Relaxed structures: C2/c Nb2O5(001) on P63/mmc BaAgSb(10-12)

2 cells of Nb2O5(001) on 1 of BaAgSb(10-12), with [010] along [1-210]; the film is strained by −0.5% and −2.5% in the plane and +1.5% along its normal. The learned potential PET-MAD placed the film on the substrate, for up to three pairs of terminations. DFT then relaxed up to 6 Å on each side of the interface, with the rest of the substrate held and the rest of the film rigid, and the same atoms of each slab alone.

The interface (16 Ag, 16 Ba, 28 Nb, 70 O and 16 Sb atoms), relaxed in r2SCAN+rVV10:
146
Lattice="4.8441 0 0 0 12.4575 0 0 0 57.6" pbc="T T F"
Sb 0.006 7.747 7.128
Ag 2.424 1.588 7.378
Ba 2.424 5.281 7.435
Ba 0.002 11.232 7.617
Sb 0.002 2.489 7.961
Ag 2.429 8.707 8.084
Ag 0.003 4.399 10.059
Sb 2.424 10.691 10.094
Ba 0.001 7.975 10.632
Ba 2.421 1.774 10.71
Sb 2.423 5.298 11.145
Ag 0.004 11.579 11.17
Sb 0 0.974 13.227
Ag 2.422 7.203 13.227
Ba 0 4.559 13.744
Ba 2.422 10.788 13.744
Ag 2.422 1.916 14.26
Sb 0 8.144 14.26
Sb 2.422 3.799 16.328
Ag 0 10.028 16.328
Ba 0 1.156 16.845
Ba 2.422 7.385 16.845
Ag 0 4.741 17.361
Sb 2.422 10.97 17.361
Ag 2.422 0.396 19.429
Sb 0 6.625 19.429
Ba 2.422 3.981 19.945
Ba 0 10.21 19.945
Sb 0 1.338 20.462
Ag 2.422 7.566 20.462
Ag 0 3.221 22.53
Sb 2.422 9.45 22.53
Ba 2.422 0.578 23.046
Ba 0 6.807 23.046
Sb 2.422 4.163 23.563
Ag 0 10.392 23.563
Ag 2.424 6.011 25.664
Sb 4.84 12.266 25.68
Ba 0.006 3.381 26.097
Ba 2.417 9.582 26.166
Sb 0.001 6.955 26.605
Ag 2.417 0.685 26.755
Sb 2.444 2.735 28.66
Ag 4.839 8.71 28.771
Ba 2.412 6.167 29.36
Ba 4.779 12.337 29.523
Ag 0.027 3.313 29.599
Sb 2.418 9.678 29.641
O 0.122 6.383 30.68
O 2.59 0.168 30.988
O 0.249 1.292 31.897
O 2.655 7.266 31.909
O 3.638 4.506 32.108
Nb 4.264 6.354 32.325
Nb 1.752 9.021 32.363
O 0.984 10.845 32.353
Nb 1.749 0.108 32.538
Nb 4.111 2.743 32.648
O 0.219 8.13 33.016
O 2.528 1.992 33.244
O 0.854 5.642 33.587
O 3.261 11.95 33.674
O 2.832 9.234 33.798
O 0.219 3.006 34.124
O 3.305 6.666 34.522
O 0.873 0.485 34.62
O 2.51 3.977 35.193
Nb 1.752 5.72 35.166
Nb 4.142 8.412 35.152
O 0.108 10.173 35.173
Nb 4.216 11.896 35.234
Nb 1.768 2.221 35.303
O 0.857 7.473 35.817
O 3.303 1.245 35.898
O 0.249 4.998 36.376
O 2.676 11.21 36.375
O 3.185 8.476 36.669
O 0.812 2.268 36.817
O 2.588 5.984 37.251
O 0.166 12.213 37.251
Nb 4.128 1.514 37.937
O 3.38 3.259 37.918
Nb 4.128 5.007 37.901
Nb 1.706 7.743 37.937
O 0.958 9.488 37.918
Nb 1.706 11.236 37.901
O 2.59 0.533 38.587
O 0.168 6.762 38.587
O 0.791 4.287 39.097
O 3.213 10.516 39.097
O 0.245 1.529 39.458
O 2.667 7.758 39.458
O 3.289 5.286 39.969
O 0.867 11.515 39.969
O 2.502 2.556 40.635
Nb 1.754 4.304 40.618
O 0.08 8.785 40.635
Nb 4.176 10.533 40.618
Nb 1.755 0.811 40.655
Nb 4.177 7.04 40.655
O 0.868 6.057 41.305
O 3.29 12.286 41.305
O 0.244 3.586 41.812
O 2.666 9.815 41.812
O 0.789 0.829 42.174
O 3.212 7.057 42.174
O 2.588 4.58 42.685
O 0.166 10.808 42.685
Nb 4.128 3.602 43.335
Nb 1.706 9.831 43.335
Nb 4.128 0.109 43.371
O 3.38 1.855 43.353
Nb 1.706 6.338 43.371
O 0.958 8.083 43.353
O 0.168 5.357 44.021
O 2.59 11.586 44.021
O 0.791 2.882 44.531
O 3.213 9.111 44.531
O 0.239 0.101 44.903
O 2.662 6.33 44.903
O 3.292 3.867 45.408
O 0.87 10.096 45.408
Nb 1.746 2.929 46.036
Nb 4.168 9.157 46.036
O 2.484 1.138 46.143
Nb 4.158 5.636 46.14
O 0.062 7.367 46.143
Nb 1.736 11.865 46.14
O 0.836 4.619 46.745
O 3.258 10.848 46.745
O 0.217 2.043 47.145
O 2.639 8.271 47.145
O 3.254 5.589 47.72
O 0.832 11.818 47.72
O 2.58 3.117 48.09
O 0.158 9.346 48.09
Nb 4.158 2.298 48.649
Nb 1.736 8.527 48.649
Nb 1.841 4.891 49.045
Nb 4.263 11.119 49.045
O 3.748 0.553 49.299
O 1.326 6.782 49.299
O 0.37 3.598 49.483
O 2.792 9.827 49.483
O 2.778 4.647 50.441
O 0.356 10.876 50.441

The slab of P63/mmc BaAgSb(10-12) alone (16 Ag, 16 Ba and 16 Sb atoms), relaxed in r2SCAN+rVV10:
48
Lattice="4.8441 0 0 0 12.4575 0 0 0 35.84" pbc="T T F"
Sb 0.006 7.747 6.659
Ag 2.424 1.588 6.908
Ba 2.424 5.281 6.965
Ba 0.002 11.232 7.147
Sb 0.002 2.489 7.491
Ag 2.429 8.707 7.614
Ag 0.003 4.399 9.589
Sb 2.424 10.691 9.624
Ba 2.421 1.774 10.24
Ba 0.001 7.975 10.162
Sb 2.423 5.298 10.676
Ag 0.004 11.579 10.701
Sb 0 0.974 12.757
Ag 2.422 7.203 12.757
Ba 0 4.559 13.274
Ba 2.422 10.788 13.274
Ag 2.422 1.916 13.791
Sb 0 8.144 13.791
Sb 2.422 3.799 15.858
Ag 0 10.028 15.858
Ba 0 1.156 16.375
Ba 2.422 7.385 16.375
Ag 0 4.741 16.892
Sb 2.422 10.97 16.892
Ag 2.422 0.396 18.959
Sb 0 6.625 18.959
Ba 2.422 3.981 19.476
Ba 0 10.21 19.476
Sb 0 1.338 19.992
Ag 2.422 7.566 19.992
Ag 0 3.221 22.06
Sb 2.422 9.45 22.06
Ba 2.422 0.578 22.577
Ba 0 6.807 22.577
Sb 2.422 4.163 23.094
Ag 0 10.392 23.094
Ag 2.422 6.013 25.161
Sb 0 12.305 25.186
Ba 0 3.365 25.617
Ba 2.422 9.624 25.692
Sb 0 6.908 26.215
Ag 2.422 0.727 26.277
Ag 0 8.893 28.245
Sb 2.421 2.666 28.358
Ba 2.422 6.369 28.675
Ba 0 12.285 28.912
Ag 0 3.46 29.004
Sb 2.422 9.852 29.187

The strained slab of C2/c Nb2O5(001) alone (28 Nb and 70 O atoms), relaxed in r2SCAN+rVV10:
98
Lattice="4.8441 0 0 0 12.4575 0 0 0 33.6" pbc="T T F"
O 2.794 0.521 7.032
O 0.372 6.75 7.032
O 0.366 1.53 7.987
O 2.788 7.759 7.987
O 3.769 4.578 8.16
O 1.347 10.806 8.16
Nb 1.835 0.244 8.403
Nb 4.257 6.473 8.403
Nb 4.152 2.831 8.809
Nb 1.73 9.059 8.809
O 2.571 2.013 9.379
O 0.149 8.242 9.379
O 0.837 5.772 9.729
O 3.259 12.001 9.729
O 0.222 3.092 10.31
O 2.644 9.32 10.31
O 0.84 0.519 10.729
O 3.262 6.747 10.729
O 2.503 3.987 11.303
Nb 1.742 5.723 11.305
O 0.081 10.216 11.303
Nb 4.165 11.951 11.305
Nb 1.746 2.212 11.425
Nb 4.168 8.441 11.425
O 3.297 1.259 12.039
O 0.875 7.487 12.039
O 0.247 5.014 12.529
O 2.669 11.243 12.529
O 0.813 2.268 12.956
O 3.235 8.496 12.956
O 2.587 5.984 13.407
O 0.165 12.212 13.407
Nb 4.127 1.513 14.094
O 3.378 3.258 14.075
Nb 4.127 5.006 14.057
Nb 1.705 7.742 14.094
O 0.956 9.487 14.075
Nb 1.705 11.235 14.057
O 2.589 0.532 14.743
O 0.167 6.761 14.743
O 0.79 4.286 15.254
O 3.212 10.515 15.254
O 0.243 1.528 15.614
O 2.665 7.757 15.614
O 3.288 5.285 16.126
O 0.866 11.514 16.126
Nb 1.754 0.811 16.811
O 2.5 2.555 16.791
Nb 1.752 4.303 16.774
Nb 4.176 7.039 16.811
O 0.078 8.784 16.791
Nb 4.174 10.532 16.774
O 0.867 6.056 17.461
O 3.289 12.285 17.461
O 0.242 3.585 17.969
O 2.664 9.814 17.969
O 0.788 0.828 18.331
O 3.21 7.056 18.331
O 2.587 4.579 18.842
O 0.165 10.807 18.842
Nb 4.127 0.108 19.528
O 3.378 1.854 19.509
Nb 4.127 3.601 19.491
Nb 1.705 6.337 19.528
O 0.956 8.082 19.509
Nb 1.705 9.83 19.491
O 0.167 5.356 20.177
O 2.589 11.585 20.177
O 0.79 2.881 20.688
O 3.212 9.11 20.688
O 0.238 0.1 21.059
O 2.66 6.329 21.059
O 3.291 3.866 21.565
O 0.868 10.095 21.565
Nb 1.745 2.928 22.193
Nb 4.167 9.156 22.193
O 2.483 1.137 22.3
Nb 4.157 5.635 22.297
O 0.061 7.366 22.3
Nb 1.735 11.864 22.297
O 0.835 4.618 22.901
O 3.256 10.847 22.901
O 0.215 2.042 23.301
O 2.638 8.27 23.301
O 3.253 5.588 23.876
O 0.831 11.817 23.876
O 2.578 3.116 24.247
O 0.156 9.345 24.247
Nb 4.157 2.297 24.805
Nb 1.735 8.526 24.805
Nb 1.84 4.89 25.202
Nb 4.262 11.118 25.202
O 3.747 0.552 25.455
O 1.325 6.781 25.455
O 0.368 3.597 25.639
O 2.791 9.826 25.639
O 2.777 4.646 26.597
O 0.355 10.875 26.597
